Relaxed surfaces of La3BiO3 (C2/m)

Miller indices refer to the conventional cell with roughly a = 13.8 Å, b = 4.1 Å, c = 12.2 Å, beta = 117.7°. A slab's termination, or an adsorbate's site, needn't be the most stable one. Unless it was free, the lattice is the bulk crystal's, which may come from another functional.

A (100) slab (4 Bi, 12 La and 12 O atoms), relaxed in r2SCAN:
28
Lattice="4.1637 0 0 0 12.4086 0 0 0 26.3162" pbc="T T F"
O 0 2.363 7.978
Bi 2.082 7.581 8.541
La 0 4.693 8.641
La 0 10.197 8.639
La 2.082 1.598 8.767
O 2.082 11.425 8.951
O 2.082 3.868 9.402
O 0 5.229 10.922
O 0 10.017 10.976
La 0 7.523 11.343
La 2.082 11.203 11.499
Bi 0 1.427 11.623
La 2.082 4.348 11.742
O 2.082 7.046 12.468
O 2.082 11.058 13.848
La 2.082 1.347 14.574
Bi 0 4.269 14.693
La 2.082 6.901 14.817
La 0 10.581 14.973
O 0 8.087 15.34
O 0 0.466 15.395
O 2.082 1.827 16.914
O 2.082 6.679 17.366
La 2.082 4.098 17.549
La 0 1.002 17.675
La 0 7.907 17.678
Bi 2.082 10.523 17.775
O 0 3.332 18.339

A (31-2) slab (8 Bi, 24 La and 24 O atoms), relaxed in r2SCAN:
56
Lattice="9.3599 0 0 0.6468 11.099 0 0 0 27.52" pbc="T T F"
O 1.963 7.043 8.522
O 2.948 3.014 8.56
O 0.522 0.092 8.758
Bi 5.921 8.251 8.837
Bi 6.992 3.336 8.906
La 8.364 10.537 9.146
La 0.753 2.444 9.186
La 3.29 5.355 9.247
La 9.15 6.537 9.223
La 2.492 9.246 9.277
La 4.309 1.557 9.368
O 1.147 4.731 9.963
O 9.621 8.819 10.005
O 3.689 11.051 10.637
O 7.642 10.741 11.355
O 0.332 2.213 11.483
O 8.681 6.424 11.484
La 5.455 9.761 11.887
Bi 3.1 7.286 12.134
La 7.422 1.95 12.166
Bi 4.178 3.171 12.217
La 6.461 5.887 12.188
La 0.703 4.641 12.308
La 9.066 8.673 12.317
La 1.843 0.751 12.564
O 7.848 4.11 13.017
O 6.849 8.239 13.044
O 0.877 10.398 13.658
O 4.22 10.562 13.862
O 6.961 1.622 14.476
O 5.962 5.75 14.503
La 2.607 9.11 14.956
La 4.744 1.188 15.203
La 3.748 5.219 15.212
La 7.349 3.974 15.332
Bi 9.632 6.69 15.303
Bi 1.35 2.575 15.386
La 6.388 7.911 15.354
La 8.355 0.1 15.633
O 5.129 3.436 16.036
O 4.118 7.648 16.037
O 6.815 10.218 16.165
O 1.408 9.908 16.883
O 4.189 1.042 17.515
O 3.303 5.129 17.557
La 1.958 0.614 18.243
La 9.501 8.304 18.152
La 4.66 3.323 18.297
La 1.16 4.505 18.272
La 3.697 7.416 18.334
La 6.093 10.423 18.374
Bi 6.818 6.525 18.614
Bi 7.889 1.609 18.683
O 3.928 9.769 18.762
O 2.487 2.818 18.998
O 1.502 6.846 18.96

A (20-3) slab (12 Bi, 36 La and 36 O atoms), relaxed in r2SCAN with the first 30 atoms held:
84
Lattice="8.3275 0 0 -2.0819 18.4789 0 0 0 27.9489" pbc="T T F"
Bi 2.082 13.733 11.923
Bi 6.246 13.733 11.923
O 2.082 1.81 12.28
O 6.246 1.81 12.28
La 0 16.457 12.393
La 4.164 16.457 12.393
La 2.082 4.341 12.956
La 6.246 4.341 12.956
O 2.082 17.451 13.067
O 6.246 17.451 13.067
O 2.082 6.664 13.261
O 6.246 6.664 13.261
La 0 1.295 13.372
La 4.164 1.295 13.372
La 0 7.658 13.935
La 4.164 7.658 13.935
O 0 3.826 14.048
O 4.164 3.826 14.048
Bi 2.082 10.382 14.405
Bi 6.246 10.382 14.405
O 0 15.699 14.607
O 4.164 15.699 14.607
La 0 13.328 14.859
La 4.164 13.328 14.859
La 2.082 16.423 15.572
La 6.246 16.423 15.572
O 2.082 14.053 15.824
O 6.246 14.053 15.824
Bi 2.082 0.89 16.026
Bi 6.246 0.89 16.026
Bi -0.001 8.305 7.881
La 1.958 10.846 8.398
La 6.369 10.848 8.398
O 2.096 14.921 8.42
O 6.232 14.916 8.416
O 4.163 11.697 8.818
La 2.108 17.215 8.947
La 6.219 17.21 8.933
O 0.001 11.876 9.015
La 4.163 14.125 9.216
La 0.001 14.241 9.273
O -0.003 0.908 9.752
O 4.166 0.91 9.778
O -0.003 16.717 9.852
O 4.166 16.667 9.878
La 2.077 2.044 9.975
La 6.25 2.059 9.967
Bi 0.003 4.708 10.296
Bi 4.16 4.776 10.252
O 2.135 10.062 10.463
O 6.192 10.062 10.463
La 2.016 7.612 10.762
La 6.312 7.612 10.761
La 0 10.778 11.518
La 4.164 10.769 11.529
O 4.164 8.374 11.643
O 0 8.409 11.737
O 0 7.339 16.378
La 4.164 3.589 16.461
La 0.001 3.69 16.462
O 4.163 7.374 16.494
La -0.002 10.02 17.131
La 4.165 9.968 17.073
O 2.142 4.545 17.203
O 6.186 4.543 17.203
O 4.17 12.362 17.34
O -0.006 12.363 17.352
La 1.991 6.978 17.552
La 6.336 6.975 17.551
O 2.086 9.292 17.889
O 6.241 9.287 17.89
La 2.092 13.421 17.987
La 6.236 13.445 17.993
O 0.001 2.647 18.58
Bi 0.025 16 18.55
Bi 4.139 16.002 18.552
O 4.164 2.909 18.806
La 0.001 0.308 18.985
La 4.163 0.415 19.027
La 1.987 3.386 19.494
La 6.341 3.384 19.494
O 2.067 1.156 19.859
O 6.261 1.155 19.858
Bi 0 6.077 20.096
